Relaxed structures from a DFT study of an O vacancy in amorphous In-Ga-Zn oxide (In:Ga:Zn = 5:1:3)

They can include metastable forms and reference structures, such as a clean host or a free molecule. Learned potentials proposed many of the starting structures, and made any amorphous part.

A periodic cell (Ga8In40O95Zn24), relaxed in r2SCAN:
167
Lattice="12.9703 0 0 0 12.9703 0 0 0 12.9703" pbc="T T T"
Ga 4.891 8.407 0.086
O 11.545 9.633 0.147
O 7.784 0.899 0.245
O 3.32 2.982 0.245
In 3.689 5.131 0.173
O 10.778 3.489 0.281
O 3.544 9.618 0.391
O 12.875 11.979 0.536
O 5.476 12.094 0.68
In 6.186 3.042 0.841
Zn 0.74 0.688 0.899
In 9.197 2.223 0.94
O 0.884 7.861 0.927
O 9.021 11.14 0.864
O 8.925 8.245 1.09
In 10.884 12.084 1.103
O 5.598 5.113 1.268
O 0.717 2.584 1.53
In 7.385 12.237 1.509
In 7.483 6.65 1.638
O 5.761 7.932 1.671
O 10.587 0.974 1.79
Zn 12.085 3.671 1.794
O 12.34 5.654 1.761
O 9.368 5.59 1.94
In 12.775 9.51 1.873
O 2.518 0.462 2.09
O 2.961 4.997 2.213
O 5.053 1.986 2.287
In 2.852 2.715 2.301
O 7.765 2.992 2.338
Zn 3.113 9.474 2.291
In 4.442 12.638 2.361
In 9.281 9.714 2.505
In 1.246 6.372 2.618
O 1.465 10.386 2.622
O 11.148 10.702 2.78
O 2.95 7.632 3.038
O 7.432 10.51 3.011
In 4.77 6.12 3.055
In 10.886 6.594 3.101
O 7.757 0.259 3.294
O 10.917 3.292 3.326
Zn 5.916 9.315 3.274
O 4.404 10.627 3.268
O 12.486 7.952 3.374
In 1.422 12.228 3.443
In 8.939 4.315 3.608
O 7.117 5.818 3.601
Zn 11.116 1.383 3.656
O 9.455 8.05 3.772
O 12.636 0.115 3.88
In 6.601 1.895 3.855
O 0.779 4.882 4.109
O 5.108 0.152 4.275
O 2.775 2.704 4.379
O 5.342 7.851 4.451
Zn 12.091 4.061 4.778
In 8.029 11.82 4.767
O 3.852 5.52 4.904
O 10.547 5.469 4.9
O 10.162 0.357 5.034
O 8.247 2.967 4.98
Ga 2.32 4.407 4.969
In 11.515 11.699 5.003
In 3.253 7.82 5.119
O 2.594 12.328 5.149
Zn 6.907 6.912 5.212
Ga 12.761 8.431 5.176
O 0.069 10.234 5.297
O 9.685 10.58 5.281
In 4.601 11.283 5.374
Ga 9.548 8.756 5.466
In 3.804 1.29 5.554
O 1.181 7.347 5.558
O 6.555 10.561 5.633
O 5.718 2.384 5.768
O 12.255 2.609 6.031
O 3.219 9.777 6.045
Zn 9.225 1.628 6.096
O 11.159 8.124 6.139
O 8.025 8.12 6.34
Zn 7.167 3.811 6.36
In 1.554 11.1 6.561
O 7.995 12.934 6.577
Zn 0.537 1.269 6.729
O 6.458 5.556 6.653
O 2.238 4.569 6.813
O 12.859 12.356 6.933
In 10.7 6.259 7.02
O 4.868 12.785 6.993
In 4.397 5.376 7.129
O 3.432 7.187 7.131
Ga 7.083 9.603 7.122
O 2.523 1.285 7.173
In 6.483 1.129 7.382
In 1.367 6.426 7.517
O 8.112 2.509 7.554
O 12.465 5.413 7.702
Zn 9.146 12.066 7.797
O 9.094 5.353 7.93
In 11.776 3.343 7.965
O 8.577 10.287 8.031
Zn 2.448 3.053 8.109
O 4.388 3.591 8.136
In 3.467 9.073 8.074
O 5.585 9.488 8.099
O 1.247 8.54 8.155
O 2.699 11.275 8.374
O 0.575 2.349 8.488
In 7.277 6.164 8.579
In 3.764 0.175 8.734
Zn 12.24 11.8 8.684
O 10.55 12.76 8.776
O 10.966 7.526 8.97
O 5.326 6.723 9.124
In 9.067 3.477 9.182
In 9.632 9.08 9.312
O 5.816 1.167 9.354
O 2.327 5.725 9.456
O 7.81 7.924 9.574
O 7.128 4.295 9.746
In 12.895 8.473 9.684
O 11.592 10.148 9.689
Zn 5.661 8.627 9.827
O 3.071 1.793 9.953
In 5.186 3.172 9.954
O 3.64 9.103 10.142
O 0.607 12.158 10.176
In 0.794 1.386 10.3
Zn 11.028 6.183 10.323
O 8.883 1.627 10.396
Zn 3.948 6.38 10.386
In 2.425 10.823 10.449
Ga 10.335 0.507 10.452
O 10.148 4.57 10.747
Ga 1.163 5.261 10.75
O 12.914 6.664 10.822
O 11.77 1.473 10.928
O 0.409 3.593 10.993
O 3.934 12.199 10.999
O 7.153 11.773 11.137
In 7.119 0.861 11.178
O 4.804 4.76 11.316
O 0.986 9.546 11.313
Zn 11.475 3.269 11.423
O 9.261 9.271 11.396
Zn 7.665 8.103 11.543
Zn 6.756 4.972 11.578
In 12.37 11.048 11.617
O 10.465 12.113 11.732
O 6.019 9.155 11.784
O 5.546 2.07 11.905
Zn 8.766 11.117 11.86
Zn 5.443 11.153 11.875
In 3.632 1.186 11.962
O 1.586 1.157 12.207
O 10.8 6.777 12.345
O 3.75 7.119 12.294
O 7.707 6.418 12.446
Zn 2.155 8.451 12.537
O 1.594 5.296 12.578
Zn 1.329 3.248 12.747
O 7.887 3.693 12.665
In 9.493 5.131 12.773
Ga 10.202 8.454 12.769
Zn 12.766 6.525 12.941

A periodic cell (Ga8In40O95Zn24), relaxed in HSE06:
167
Lattice="12.9703 0 0 0 12.9703 0 0 0 12.9703" pbc="T T T"
Ga 4.891 8.387 0.08
O 11.559 9.62 0.147
O 3.334 2.978 0.243
In 3.696 5.125 0.166
O 7.769 0.908 0.253
O 10.76 3.482 0.287
O 3.549 9.588 0.409
O 12.859 12.005 0.508
O 5.513 12.049 0.739
In 6.186 3.039 0.845
Zn 0.772 0.688 0.872
In 9.185 2.222 0.935
O 0.889 7.86 0.934
O 9.024 11.153 0.874
O 8.927 8.252 1.093
In 10.891 12.077 1.104
O 5.581 5.097 1.271
O 0.727 2.587 1.523
In 7.41 12.254 1.531
In 7.497 6.658 1.644
O 5.764 7.915 1.665
O 10.531 0.946 1.794
Zn 12.083 3.67 1.792
O 12.345 5.659 1.772
O 9.377 5.593 1.95
In 12.764 9.488 1.885
O 2.523 0.45 2.097
O 2.96 5.007 2.2
O 5.065 1.986 2.284
In 2.86 2.713 2.282
O 7.77 2.982 2.342
Zn 3.091 9.472 2.3
In 4.439 12.626 2.361
In 9.284 9.715 2.499
In 1.254 6.364 2.61
O 1.441 10.398 2.606
O 11.146 10.685 2.759
In 4.767 6.13 3.04
O 7.455 10.5 3.035
In 10.895 6.588 3.116
O 2.933 7.629 3.061
O 7.722 0.242 3.332
O 10.927 3.279 3.328
Zn 5.908 9.32 3.253
O 4.392 10.623 3.28
O 12.491 7.945 3.386
In 1.42 12.225 3.438
Zn 11.104 1.36 3.641
In 8.954 4.303 3.596
O 7.121 5.829 3.584
O 9.49 8.063 3.763
O 12.629 0.083 3.867
In 6.598 1.9 3.851
O 0.784 4.898 4.11
O 5.074 0.152 4.266
O 2.79 2.713 4.35
O 5.328 7.847 4.438
Zn 12.095 4.057 4.781
In 8.029 11.803 4.785
Ga 2.325 4.409 4.947
O 3.862 5.51 4.883
O 10.547 5.463 4.891
O 10.175 0.354 5.047
O 8.242 2.98 4.97
In 11.521 11.706 5.025
In 3.257 7.824 5.128
O 2.579 12.319 5.141
Zn 6.894 6.911 5.204
Ga 12.76 8.424 5.186
O 0.054 10.227 5.327
O 9.697 10.586 5.291
In 4.592 11.288 5.37
In 3.802 1.298 5.526
Ga 9.553 8.76 5.457
O 1.194 7.367 5.585
O 6.542 10.588 5.658
O 5.718 2.372 5.758
Zn 9.211 1.629 6.085
O 12.256 2.624 6.052
O 11.151 8.102 6.133
O 3.221 9.781 6.062
O 8.015 8.142 6.305
Zn 7.176 3.815 6.362
In 1.556 11.108 6.551
O 7.996 12.935 6.584
Zn 0.531 1.277 6.739
O 6.45 5.56 6.662
O 2.252 4.574 6.79
O 12.867 12.353 6.938
In 10.705 6.252 7.026
O 4.858 12.799 6.979
O 2.528 1.318 7.134
In 4.391 5.356 7.072
O 3.457 7.177 7.13
Ga 7.081 9.599 7.123
In 6.481 1.124 7.37
In 1.378 6.418 7.518
O 8.095 2.51 7.553
O 12.471 5.415 7.682
Zn 9.126 12.045 7.809
O 9.083 5.368 7.907
In 11.782 3.351 7.977
O 8.58 10.261 8.042
Zn 2.448 3.068 8.113
In 3.467 9.063 8.075
O 5.586 9.469 8.098
O 4.383 3.633 8.162
O 1.267 8.498 8.189
O 2.678 11.308 8.367
O 0.574 2.352 8.497
In 7.274 6.167 8.585
In 3.735 0.199 8.685
Zn 12.234 11.805 8.693
O 10.534 12.741 8.784
O 10.983 7.529 8.978
In 9.091 3.48 9.159
O 5.36 6.752 9.188
O 5.812 1.182 9.334
In 9.644 9.066 9.32
O 2.307 5.705 9.457
O 7.861 7.894 9.576
O 7.155 4.303 9.747
In 12.906 8.473 9.696
O 11.604 10.134 9.697
Zn 5.635 8.645 9.844
O 3.044 1.764 9.916
In 5.25 3.184 9.93
O 3.633 9.163 10.126
O 0.594 12.169 10.185
In 0.771 1.389 10.3
Zn 11.024 6.194 10.342
Ga 10.326 0.504 10.449
O 8.873 1.62 10.389
Zn 3.952 6.314 10.371
In 2.421 10.858 10.439
O 10.131 4.584 10.759
Ga 1.148 5.266 10.758
O 12.915 6.678 10.84
O 11.754 1.481 10.91
O 0.385 3.608 11
O 3.92 12.207 11.044
In 7.121 0.861 11.181
O 7.149 11.787 11.156
O 4.819 4.729 11.317
O 0.997 9.569 11.304
Zn 11.452 3.271 11.418
O 9.263 9.27 11.399
Zn 7.665 8.094 11.531
Zn 6.768 4.972 11.588
In 12.367 11.045 11.616
O 10.466 12.11 11.725
O 6.018 9.146 11.789
In 3.631 1.215 11.908
O 5.551 2.066 11.889
Zn 8.766 11.117 11.869
Zn 5.44 11.167 11.903
O 1.596 1.191 12.185
O 3.758 7.104 12.28
O 10.793 6.778 12.362
O 7.715 6.418 12.465
Zn 2.157 8.46 12.533
O 1.612 5.289 12.569
Zn 1.338 3.255 12.74
O 7.882 3.7 12.689
In 9.492 5.131 12.784
Ga 10.201 8.458 12.772
Zn 12.76 6.535 12.954

A periodic cell (Ga8In40O95Zn24), relaxed in r2SCAN:
167
Lattice="12.9703 0 0 0 12.9703 0 0 0 12.9703" pbc="T T T"
Ga 4.854 8.328 0.05
O 11.678 9.582 0.024
In 3.702 5.019 0.158
O 7.726 1.035 0.269
O 3.348 2.871 0.279
O 10.821 3.361 0.331
O 3.5 9.517 0.32
O 12.687 12.139 0.63
O 5.42 12.087 0.666
In 6.333 2.85 0.79
Zn 0.85 0.672 0.902
O 9.16 11.295 0.866
O 0.938 7.834 1.009
In 9.422 1.93 1.163
O 9.628 8.075 1.243
O 5.607 4.946 1.294
In 7.37 12.238 1.37
O 0.747 2.568 1.535
In 7.284 6.304 1.537
O 5.822 7.865 1.591
In 10.904 12.538 1.614
Zn 12.17 3.738 1.819
O 9.252 5.495 1.834
O 12.263 5.701 1.757
In 12.723 9.512 1.821
O 2.539 0.434 2.158
O 3.017 4.958 2.224
Zn 3.043 9.382 2.201
O 5.166 1.893 2.32
In 2.898 2.685 2.332
O 7.944 2.931 2.329
In 9.259 9.797 2.343
O 1.454 10.434 2.395
In 4.445 12.541 2.401
In 1.248 6.372 2.586
In 10.608 6.889 2.799
O 7.328 10.51 2.85
O 11.093 10.786 2.874
O 2.945 7.588 3.076
O 7.991 0.222 3.186
In 4.723 5.99 3.177
Zn 5.868 9.203 3.159
O 12.341 8.027 3.341
O 4.343 10.51 3.26
In 1.387 12.141 3.432
O 11.134 3.373 3.505
O 12.505 0.078 3.576
In 8.928 4.369 3.621
O 7.031 5.739 3.623
In 6.766 1.827 3.822
O 9.21 8.315 3.798
O 0.848 4.859 4.02
Zn 11.576 1.678 4.085
O 5.321 12.911 4.275
O 2.794 2.666 4.415
O 5.313 7.781 4.443
O 10.255 5.768 4.629
Zn 12.017 4.791 4.688
In 7.742 11.768 4.653
O 8.286 3.009 5.008
In 11.543 11.715 5.005
Ga 2.268 4.339 5.074
O 3.772 5.464 5.07
In 3.187 7.8 5.141
Ga 12.736 8.519 5.107
O 0.207 10.328 5.081
O 2.637 12.336 5.066
Zn 6.951 6.949 5.191
In 4.615 11.124 5.381
In 3.88 1.188 5.489
Ga 9.491 8.966 5.457
O 9.633 10.843 5.463
O 10.864 0.791 5.633
O 1.099 7.383 5.565
O 6.582 10.364 5.622
O 5.753 2.256 5.66
O 11.115 8.322 6.083
O 3.14 9.763 6.056
O 8.142 0.085 6.319
Zn 9.336 1.928 6.318
Zn 6.959 3.776 6.29
O 8.114 8.089 6.411
O 12.196 5.314 6.569
In 1.578 11.25 6.556
O 6.493 5.6 6.651
O 1.799 4.39 6.885
In 10.494 6.452 6.886
O 12.703 12.115 6.958
O 5.036 12.527 6.988
O 2.868 1.163 7.245
O 3.301 7.183 7.152
Ga 7.075 9.523 7.215
In 6.542 0.985 7.304
In 4.46 5.533 7.324
Zn 11.854 0.987 7.405
Zn 9.285 11.909 7.368
O 7.845 2.586 7.578
In 1.245 6.42 7.569
O 10.641 2.701 7.766
Zn 2.539 2.885 7.971
O 4.423 3.631 8.024
In 12.407 3.808 7.994
O 9.203 5.368 8.044
In 3.325 9.073 8.102
O 5.505 9.394 8.065
O 8.523 10.318 8.097
O 0.433 2.031 8.193
O 1.146 8.494 8.21
O 2.683 11.251 8.378
O 10.606 12.71 8.509
In 7.33 6.137 8.583
In 3.903 0.085 8.728
Zn 12.235 11.527 8.736
O 10.964 7.519 8.899
In 9.018 3.389 9.119
O 5.328 6.664 9.1
O 12.764 5.467 9.184
O 5.823 1.101 9.288
In 9.627 9.066 9.329
O 2.453 5.638 9.419
O 7.789 7.938 9.53
O 7.117 4.305 9.721
In 12.903 8.468 9.842
Zn 5.552 8.594 9.819
O 11.531 10.059 9.775
O 3.062 1.803 9.903
In 5.199 3.137 9.86
Zn 11.001 5.985 10.054
O 0.559 12.164 10.135
Ga 10.316 0.459 10.207
In 0.822 1.362 10.185
O 8.822 1.507 10.197
O 3.577 9.098 10.157
Zn 3.958 6.292 10.418
In 2.405 10.878 10.482
O 11.741 1.46 10.649
Ga 1.116 5.287 10.637
O 10.193 4.348 10.656
O 0.472 3.477 10.928
O 3.986 12.19 10.944
In 7.132 0.805 11.139
O 0.592 7.065 11.2
O 4.817 4.671 11.296
O 0.973 9.746 11.391
O 7.182 11.735 11.357
Zn 11.549 3.142 11.463
Zn 7.639 8.083 11.499
O 9.269 9.172 11.46
O 10.43 12.104 11.453
Zn 6.747 4.94 11.558
O 5.981 9.098 11.744
In 12.328 11.193 11.718
O 5.562 2.022 11.819
In 3.644 1.175 11.905
Zn 5.415 11.085 11.896
Zn 8.892 11.072 11.879
O 1.595 1.05 12.146
O 10.916 6.6 12.067
O 3.773 7.002 12.29
O 7.755 6.423 12.416
Zn 2.045 8.314 12.375
O 7.866 3.719 12.596
O 1.601 5.132 12.556
Ga 10.444 8.31 12.606
Zn 1.356 3.164 12.698
In 9.534 5.004 12.686
Zn 12.872 6.438 12.958

A periodic cell (Ga8In40O95Zn24), relaxed in HSE06:
167
Lattice="12.9703 0 0 0 12.9703 0 0 0 12.9703" pbc="T T T"
Ga 4.856 8.329 0.047
O 11.717 9.576 0.024
In 3.712 5.023 0.145
O 7.74 1.03 0.279
O 3.361 2.879 0.271
O 10.791 3.352 0.336
O 3.494 9.491 0.346
O 12.677 12.176 0.608
O 5.464 12.043 0.706
In 6.345 2.843 0.789
Zn 0.869 0.686 0.874
O 9.154 11.288 0.875
O 0.933 7.824 1.017
In 9.433 1.911 1.187
O 5.595 4.936 1.288
O 9.696 8.095 1.258
In 7.392 12.244 1.401
O 0.761 2.581 1.521
In 7.252 6.278 1.536
O 5.826 7.864 1.584
In 10.909 12.516 1.609
Zn 12.16 3.727 1.812
O 9.225 5.508 1.83
O 12.269 5.691 1.758
In 12.712 9.484 1.847
O 2.545 0.433 2.155
O 3.024 4.978 2.209
Zn 3.022 9.391 2.223
O 5.185 1.901 2.305
In 2.897 2.7 2.309
O 7.959 2.916 2.333
In 9.269 9.789 2.351
O 1.422 10.438 2.411
In 4.444 12.545 2.384
In 1.253 6.359 2.576
In 10.606 6.878 2.799
O 7.358 10.504 2.878
O 11.095 10.777 2.861
O 2.912 7.594 3.104
Zn 5.862 9.213 3.148
O 7.939 0.212 3.226
In 4.707 5.998 3.184
O 4.339 10.525 3.262
O 12.339 8.007 3.355
In 1.395 12.153 3.421
O 11.14 3.338 3.492
O 12.511 0.044 3.6
In 8.92 4.368 3.611
O 7.002 5.729 3.613
In 6.754 1.838 3.821
O 9.226 8.31 3.795
O 0.855 4.879 4.021
Zn 11.566 1.644 4.085
O 5.231 12.946 4.266
O 2.802 2.695 4.381
O 5.294 7.78 4.428
O 10.25 5.746 4.59
Zn 12.01 4.765 4.663
In 7.783 11.747 4.677
O 8.284 3.014 5.001
In 11.556 11.697 5.023
Ga 2.268 4.355 5.073
O 3.773 5.472 5.07
Ga 12.725 8.479 5.126
O 0.177 10.285 5.116
O 2.592 12.335 5.079
Zn 6.929 6.946 5.181
In 3.175 7.803 5.152
In 4.598 11.155 5.373
In 3.861 1.213 5.452
Ga 9.489 8.941 5.459
O 9.649 10.821 5.46
O 10.858 0.772 5.638
O 1.099 7.375 5.616
O 6.56 10.409 5.632
O 5.754 2.252 5.652
O 11.098 8.27 6.087
O 3.148 9.77 6.055
O 8.135 0.068 6.344
Zn 9.326 1.927 6.323
Zn 6.967 3.772 6.293
O 8.078 8.113 6.385
O 12.162 5.243 6.545
In 1.56 11.222 6.544
O 6.5 5.602 6.654
O 1.81 4.403 6.883
In 10.524 6.418 6.913
O 12.696 12.086 6.964
O 5.028 12.53 6.992
O 2.9 1.226 7.213
O 3.328 7.199 7.156
Ga 7.071 9.54 7.203
In 6.527 0.983 7.29
In 4.488 5.56 7.314
Zn 11.844 0.971 7.404
Zn 9.275 11.901 7.402
O 7.832 2.576 7.588
In 1.288 6.417 7.6
O 10.628 2.699 7.779
Zn 2.574 2.923 7.987
In 12.403 3.788 7.985
O 9.183 5.36 8.009
O 4.441 3.685 8.054
In 3.342 9.094 8.094
O 5.516 9.394 8.065
O 8.538 10.289 8.096
O 0.408 2.015 8.195
O 1.175 8.482 8.233
O 2.664 11.278 8.363
O 10.605 12.708 8.526
In 7.341 6.146 8.58
In 3.88 0.113 8.692
Zn 12.231 11.527 8.755
O 10.963 7.503 8.902
In 9.023 3.392 9.111
O 12.77 5.45 9.148
O 5.346 6.667 9.106
O 5.808 1.122 9.272
In 9.635 9.043 9.334
O 2.441 5.65 9.426
O 7.813 7.918 9.545
O 7.143 4.323 9.724
In 5.275 3.157 9.839
In 12.922 8.478 9.839
Zn 5.554 8.604 9.819
O 11.537 10.034 9.771
O 3.017 1.787 9.866
Zn 11.042 5.99 10.089
O 3.591 9.146 10.135
Ga 10.316 0.46 10.219
In 0.8 1.366 10.182
O 8.823 1.511 10.205
O 0.552 12.166 10.153
Zn 3.969 6.266 10.407
In 2.411 10.898 10.461
Ga 1.104 5.288 10.63
O 11.735 1.46 10.665
O 10.179 4.36 10.656
O 0.447 3.493 10.931
O 3.973 12.21 10.955
In 7.142 0.812 11.145
O 0.535 7.047 11.185
O 4.825 4.653 11.286
O 7.192 11.754 11.334
O 0.995 9.749 11.37
O 10.444 12.086 11.44
Zn 11.523 3.146 11.461
Zn 7.645 8.092 11.507
O 9.283 9.171 11.465
Zn 6.747 4.957 11.565
O 5.981 9.105 11.747
In 12.34 11.187 11.725
In 3.64 1.218 11.846
O 5.572 2.015 11.81
Zn 5.429 11.113 11.89
Zn 8.895 11.077 11.884
O 1.607 1.087 12.126
O 10.899 6.596 12.086
O 3.792 6.999 12.277
O 7.749 6.434 12.434
Zn 2.044 8.334 12.398
O 1.624 5.14 12.532
O 7.848 3.736 12.608
Ga 10.466 8.32 12.607
Zn 1.367 3.179 12.683
In 9.519 5.002 12.695
Zn 12.87 6.435 12.962

A periodic cell (Ga8In40O95Zn24), relaxed in r2SCAN:
167
Lattice="12.9703 0 0 0 12.9703 0 0 0 12.9703" pbc="T T T"
Ga 4.888 8.337 0.03
O 11.67 9.646 0.079
O 7.712 0.861 0.205
In 3.664 5.084 0.165
O 3.338 2.94 0.273
O 10.816 3.445 0.283
O 3.522 9.487 0.365
O 12.75 12.131 0.548
In 6.169 2.946 0.807
Zn 0.79 0.718 0.901
In 9.161 2.195 0.882
O 8.956 11.22 0.863
O 0.92 7.83 1.022
O 5.582 5.013 1.236
O 9.644 8.025 1.218
In 10.837 12.164 1.286
O 0.744 2.589 1.54
In 7.183 12.219 1.484
In 7.278 6.306 1.57
O 5.85 7.892 1.586
O 12.245 5.677 1.739
Zn 12.104 3.686 1.821
O 9.231 5.469 1.839
O 10.518 1.068 1.932
In 12.734 9.465 1.897
O 2.611 0.438 2.084
O 3.016 5.002 2.238
Zn 3.058 9.383 2.245
In 4.575 12.559 2.237
In 2.887 2.704 2.339
O 7.774 2.947 2.32
In 9.187 9.706 2.34
O 5.068 2.05 2.363
O 1.454 10.407 2.451
In 1.219 6.38 2.616
In 10.628 6.831 2.805
O 11.059 10.658 2.805
O 7.344 10.441 2.96
O 2.918 7.599 3.147
O 7.927 0.208 3.249
In 4.698 6.006 3.219
Zn 5.843 9.196 3.201
O 4.351 10.523 3.265
O 12.404 7.921 3.394
In 1.479 12.186 3.381
O 11.063 3.378 3.492
In 8.944 4.28 3.587
O 6.965 5.727 3.618
O 12.593 12.966 3.627
Zn 11.271 1.471 3.726
In 6.694 1.813 3.826
O 9.243 8.239 3.802
O 0.833 4.897 4.05
O 5.182 0.039 4.245
O 2.738 2.719 4.422
O 5.313 7.774 4.483
O 10.187 5.731 4.625
Zn 11.983 4.644 4.658
In 7.832 11.75 4.695
O 8.269 2.969 4.992
In 11.585 11.717 4.98
Ga 2.225 4.37 5.122
O 3.754 5.481 5.132
O 0.173 10.239 5.145
O 2.604 12.349 5.108
Zn 7 6.957 5.158
In 3.199 7.843 5.207
Ga 12.752 8.44 5.166
In 4.598 11.212 5.339
Ga 9.539 8.947 5.44
O 10.823 0.777 5.55
In 3.827 1.241 5.451
O 9.683 10.813 5.472
O 6.563 10.428 5.643
O 5.734 2.274 5.687
O 1.14 7.377 5.718
O 11.12 8.252 6.1
O 3.19 9.799 6.091
Zn 9.344 1.901 6.279
Zn 6.968 3.751 6.27
O 8.151 0.057 6.379
O 8.136 8.104 6.381
O 12.143 5.209 6.489
In 1.543 11.209 6.529
O 6.603 5.6 6.643
In 10.468 6.354 6.747
O 1.77 4.413 6.944
O 12.673 12.116 6.945
O 5.029 12.525 7.026
O 2.895 1.288 7.241
O 3.413 7.261 7.239
Ga 7.121 9.545 7.163
In 6.529 0.988 7.294
Zn 11.818 0.988 7.332
In 4.558 5.582 7.254
Zn 9.307 11.918 7.427
O 7.862 2.578 7.577
In 1.378 6.471 7.689
O 10.66 2.683 7.76
In 12.475 3.8 7.935
Zn 2.62 2.99 8.034
O 4.502 3.712 8.02
O 9.341 5.376 8.14
O 5.608 9.322 8.085
O 8.544 10.305 8.117
O 0.39 1.979 8.191
In 3.451 9.206 8.157
O 1.328 8.551 8.373
O 2.633 11.318 8.354
In 7.419 6.044 8.589
O 10.602 12.71 8.596
In 3.861 0.164 8.698
Zn 12.234 11.546 8.712
O 11.05 7.579 8.915
In 9.069 3.299 9.124
O 12.805 5.497 9.125
O 5.409 6.565 9.118
O 5.816 1.137 9.291
In 9.661 9.056 9.325
O 2.486 5.617 9.467
O 7.875 7.84 9.554
Zn 5.79 8.396 9.748
O 7.189 4.253 9.76
O 11.553 10.103 9.812
O 3.048 1.943 9.879
In 5.239 3.159 9.85
Zn 10.944 5.946 9.89
In 12.898 8.465 9.853
O 0.52 12.211 10.132
In 0.77 1.414 10.176
O 3.907 9.567 10.204
Ga 10.308 0.423 10.309
O 8.803 1.459 10.26
Zn 4.028 6.203 10.422
In 2.326 11.017 10.455
O 10.181 4.362 10.646
Ga 1.098 5.314 10.642
O 11.717 1.436 10.771
O 0.442 3.519 10.908
O 3.933 12.333 10.87
Zn 5.313 10.777 11.024
In 7.058 0.748 11.125
O 0.625 7.089 11.213
O 7.009 11.651 11.224
O 4.877 4.643 11.341
Zn 11.542 3.18 11.448
O 1.019 9.755 11.38
Zn 7.755 8.001 11.538
O 9.287 9.202 11.456
Zn 6.808 4.878 11.585
O 10.366 12.096 11.632
O 6.068 8.924 11.688
In 12.34 11.168 11.677
In 3.588 1.288 11.865
O 5.553 2.018 11.862
Zn 8.726 11.067 11.868
O 10.946 6.659 12.016
O 1.554 1.122 12.128
O 3.77 7.037 12.228
O 7.794 6.347 12.441
Zn 2.046 8.348 12.427
O 1.58 5.147 12.561
Ga 10.482 8.35 12.603
Zn 1.322 3.196 12.705
O 7.934 3.643 12.665
In 9.591 5.1 12.67
Zn 12.865 6.434 12.955
